Relaxed point defects in Ti2SiC (P63/mmc)

Each is one defect in a periodic cell, named by the atoms that it adds and removes. Nearby atoms may have rearranged, and its site needn't be the most stable one. Unless it was free, the lattice is the bulk crystal's, which may come from another functional.

Cd in place of one Ti atom (C24CdSi24Ti47), relaxed in r2SCAN:
96
Lattice="-9.1367 -5.2751 0 9.1367 -5.2751 0 0 0 12.805" pbc="T T T"
C -4.575 -7.904 0.02
C 4.575 -7.904 0.02
C -6.092 -5.275 0.016
C -3.056 -5.273 0.02
C 0 -5.276 0.016
C 3.056 -5.273 0.02
C 6.092 -5.275 0.016
C -1.519 -2.648 0.02
C 1.519 -2.648 0.02
Ti -1.513 -9.665 1.146
Ti 1.513 -9.665 1.146
Ti 0 -7.045 1.146
Ti -6.097 -7.029 1.19
Ti -3.044 -7.034 1.18
Ti 3.044 -7.034 1.18
Ti 6.097 -7.029 1.19
Ti -4.575 -4.393 1.19
Ti -1.522 -4.403 1.19
Ti 1.522 -4.403 1.19
Ti 4.575 -4.393 1.19
Ti 0 -1.757 1.18
Si -3 -8.795 3.2
Si 0 -8.792 3.199
Si 3 -8.795 3.2
Si -1.498 -6.192 3.2
Si 1.498 -6.192 3.2
Si -7.634 -6.114 3.2
Si -4.586 -6.144 3.194
Si 4.586 -6.144 3.194
Si 7.634 -6.114 3.2
Si -3.046 -3.517 3.197
Si 0 -3.537 3.194
Si 3.046 -3.517 3.197
Ti -3.07 -7.019 5.195
Ti 3.07 -7.019 5.195
Ti -4.582 -4.387 5.205
Ti -1.524 -4.412 5.205
Ti 1.524 -4.412 5.205
Ti 4.582 -4.387 5.205
Ti -3.031 -1.751 5.205
Ti 0 -1.786 5.195
Ti 3.031 -1.751 5.205
Ti -1.495 -9.655 5.263
Ti 1.495 -9.655 5.263
Ti 0 -7.066 5.263
C -4.579 -7.904 6.377
C -1.585 -7.877 6.377
C 1.585 -7.877 6.377
C 4.579 -7.904 6.377
C -6.107 -5.266 6.39
C -3.059 -5.27 6.377
C 0 -5.293 6.39
C 3.059 -5.27 6.377
C 6.107 -5.266 6.39
C -1.521 -2.652 6.377
C 1.521 -2.652 6.377
C 0 -0.072 6.377
Ti -3.058 -8.773 7.55
Ti 3.058 -8.773 7.55
Ti -1.545 -6.153 7.55
Ti 1.545 -6.153 7.55
Ti -1.513 -0.899 7.55
Ti 1.513 -0.899 7.55
Ti -4.586 -6.144 7.558
Ti 4.586 -6.144 7.558
Ti -3.046 -3.517 7.552
Ti 0 -3.537 7.558
Ti 3.046 -3.517 7.552
Cd 0 -8.792 7.992
Si -3.089 -7.009 9.601
Si 3.089 -7.009 9.601
Si 0 -6.576 9.642
Si -7.218 -4.624 9.642
Si 7.218 -4.624 9.642
Si -4.519 -4.377 9.603
Si -1.564 -4.363 9.603
Si 1.564 -4.363 9.603
Si 4.519 -4.377 9.603
Si -3.054 -1.811 9.603
Si 0 -1.808 9.601
Si 3.054 -1.811 9.603
Ti 0 -8.792 11.584
Ti -4.582 -6.147 11.637
Ti -1.547 -6.135 11.645
Ti 1.547 -6.135 11.645
Ti 4.582 -6.147 11.637
Ti -6.062 -3.505 11.645
Ti 0 -3.532 11.637
Ti 6.062 -3.505 11.645
Ti -1.527 -0.91 11.645
Ti 1.527 -0.91 11.645
Ti -3.046 -3.517 11.652
Ti 3.046 -3.517 11.652
C 0 -10.544 12.77
C -1.518 -7.916 12.77
C 1.518 -7.916 12.77

Cd in place of one Si atom (C24CdSi23Ti48), relaxed in r2SCAN:
96
Lattice="-9.1367 -5.2751 0 9.1367 -5.2751 0 0 0 12.805" pbc="T T T"
C -3.042 -5.278 0.006
C 3.042 -5.278 0.006
C -4.573 -2.639 0.006
C -1.522 -2.633 0.006
C 1.522 -2.633 0.006
C 4.573 -2.639 0.006
Ti 0 -7.009 1.089
Ti -7.592 -4.408 1.089
Ti 7.592 -4.408 1.089
Ti -6.086 -7.035 1.17
Ti -3.034 -7.04 1.178
Ti 3.034 -7.04 1.178
Ti 6.086 -7.035 1.17
Ti -4.564 -4.4 1.17
Ti -1.522 -4.39 1.17
Ti 1.522 -4.39 1.17
Ti 4.564 -4.4 1.17
Ti 0 -1.745 1.178
Cd 0 -8.792 3.201
Si -4.566 -6.155 3.201
Si -1.442 -6.151 3.201
Si 1.442 -6.151 3.201
Si 4.566 -6.155 3.201
Si -7.571 -6.086 3.201
Si 7.571 -6.086 3.201
Si -6.129 -3.588 3.201
Si 6.129 -3.588 3.201
Si -3.046 -3.517 3.201
Si 0 -3.515 3.201
Si 3.046 -3.517 3.201
Ti -6.086 -7.035 5.232
Ti -3.034 -7.04 5.225
Ti 3.034 -7.04 5.225
Ti 6.086 -7.035 5.232
Ti -4.564 -4.4 5.232
Ti -1.522 -4.39 5.232
Ti 1.522 -4.39 5.232
Ti 4.564 -4.4 5.232
Ti 0 -1.745 5.225
Ti 0 -7.009 5.314
Ti -7.592 -4.408 5.314
Ti 7.592 -4.408 5.314
C -1.531 -7.908 6.439
C 1.531 -7.908 6.439
C -6.081 -5.281 6.426
C -3.042 -5.278 6.397
C 0 -5.264 6.426
C 3.042 -5.278 6.397
C 6.081 -5.281 6.426
C -4.573 -2.639 6.397
C -1.522 -2.633 6.397
C 1.522 -2.633 6.397
C 4.573 -2.639 6.397
C 0 -0.01 6.439
Ti 0 -8.792 7.608
Ti -4.562 -6.158 7.575
Ti 4.562 -6.158 7.575
Ti -1.533 -6.142 7.597
Ti 1.533 -6.142 7.597
Ti -6.075 -3.514 7.597
Ti -3.046 -3.517 7.564
Ti 0 -3.509 7.575
Ti 3.046 -3.517 7.564
Ti 6.075 -3.514 7.597
Ti -1.528 -0.895 7.597
Ti 1.528 -0.895 7.597
Si -3.064 -7.023 9.604
Si 0 -7.016 9.604
Si 3.064 -7.023 9.604
Si -7.599 -4.404 9.604
Si -4.531 -4.405 9.604
Si -1.534 -4.359 9.604
Si 1.534 -4.359 9.604
Si 4.531 -4.405 9.604
Si 7.599 -4.404 9.604
Si -3.072 -1.786 9.604
Si 0 -1.78 9.604
Si 3.072 -1.786 9.604
Ti 0 -8.792 11.6
Ti -4.562 -6.158 11.632
Ti 4.562 -6.158 11.632
Ti -1.533 -6.142 11.61
Ti 1.533 -6.142 11.61
Ti -6.075 -3.514 11.61
Ti -3.046 -3.517 11.643
Ti 0 -3.509 11.632
Ti 3.046 -3.517 11.643
Ti 6.075 -3.514 11.61
Ti -1.528 -0.895 11.61
Ti 1.528 -0.895 11.61
C -1.531 -7.908 12.768
C 1.531 -7.908 12.768
C -6.081 -5.281 12.781
C 0 -5.264 12.781
C 6.081 -5.281 12.781
C 0 -0.01 12.768

Cd in place of one C atom (C23CdSi24Ti48), relaxed in r2SCAN:
96
Lattice="-9.1367 -5.2751 0 9.1367 -5.2751 0 0 0 12.805" pbc="T T T"
C -1.53 -7.9 0
C 1.53 -7.9 0
C -6.077 -5.275 0
C -3.046 -5.275 0
C 0 -5.275 0
C 3.046 -5.275 0
C 6.077 -5.275 0
C -4.568 -2.638 0
C -1.53 -2.65 0
C 1.53 -2.65 0
C 4.568 -2.638 0
Cd 0 0 0
Ti -3.068 -7.003 1.171
Ti 0 -7.049 1.156
Ti 3.068 -7.003 1.171
Ti -4.53 -4.392 1.171
Ti -1.538 -4.431 1.171
Ti 1.538 -4.431 1.171
Ti 4.53 -4.392 1.171
Ti -3.032 -1.751 1.156
Ti 3.032 -1.751 1.156
Ti -7.36 -4.249 1.386
Ti 7.36 -4.249 1.386
Ti 0 -2.051 1.386
Si 0 -8.819 3.222
Si -4.604 -6.198 3.201
Si -1.467 -6.164 3.201
Si 1.467 -6.164 3.201
Si 4.604 -6.198 3.201
Si 0 -3.807 3.237
Si -3.065 -3.464 3.201
Si 3.065 -3.464 3.201
Si -5.84 -3.371 3.237
Si 5.84 -3.371 3.237
Si -1.499 -0.866 3.222
Si 1.499 -0.866 3.222
Ti -3.05 -7.021 5.238
Ti 0 -7.038 5.247
Ti 3.05 -7.021 5.238
Ti -7.602 -4.389 5.209
Ti -4.555 -4.398 5.238
Ti -1.531 -4.406 5.238
Ti 1.531 -4.406 5.238
Ti 4.555 -4.398 5.238
Ti 7.602 -4.389 5.209
Ti -3.042 -1.756 5.247
Ti 0 -1.772 5.209
Ti 3.042 -1.756 5.247
C -1.522 -7.913 6.402
C 1.522 -7.913 6.402
C -6.092 -5.275 6.402
C -3.046 -5.275 6.402
C 0 -5.275 6.402
C 3.046 -5.275 6.402
C 6.092 -5.275 6.402
C -4.568 -2.638 6.402
C -1.522 -2.637 6.402
C 1.522 -2.637 6.402
C 4.568 -2.638 6.402
C 0 0 6.402
Ti 0 -8.778 7.596
Ti -4.555 -6.152 7.567
Ti 4.555 -6.152 7.567
Ti -1.531 -6.144 7.567
Ti 1.531 -6.144 7.567
Ti -6.095 -3.519 7.558
Ti -3.05 -3.529 7.567
Ti 0 -3.512 7.558
Ti 3.05 -3.529 7.567
Ti 6.095 -3.519 7.558
Ti -1.534 -0.886 7.596
Ti 1.534 -0.886 7.596
Si -3.065 -7.086 9.604
Si 3.065 -7.086 9.604
Si 0 -6.743 9.568
Si -7.637 -4.409 9.583
Si -4.604 -4.353 9.604
Si -1.467 -4.386 9.604
Si 1.467 -4.386 9.604
Si 4.604 -4.353 9.604
Si 7.637 -4.409 9.583
Si -3.297 -1.904 9.568
Si 3.297 -1.904 9.568
Si 0 -1.731 9.583
Ti 0 -8.499 11.419
Ti -1.776 -1.026 11.419
Ti 1.776 -1.026 11.419
Ti -4.53 -6.159 11.634
Ti 4.53 -6.159 11.634
Ti -1.538 -6.119 11.634
Ti 1.538 -6.119 11.634
Ti -6.105 -3.524 11.649
Ti -3.068 -3.548 11.634
Ti 0 -3.501 11.649
Ti 3.068 -3.548 11.634
Ti 6.105 -3.524 11.649
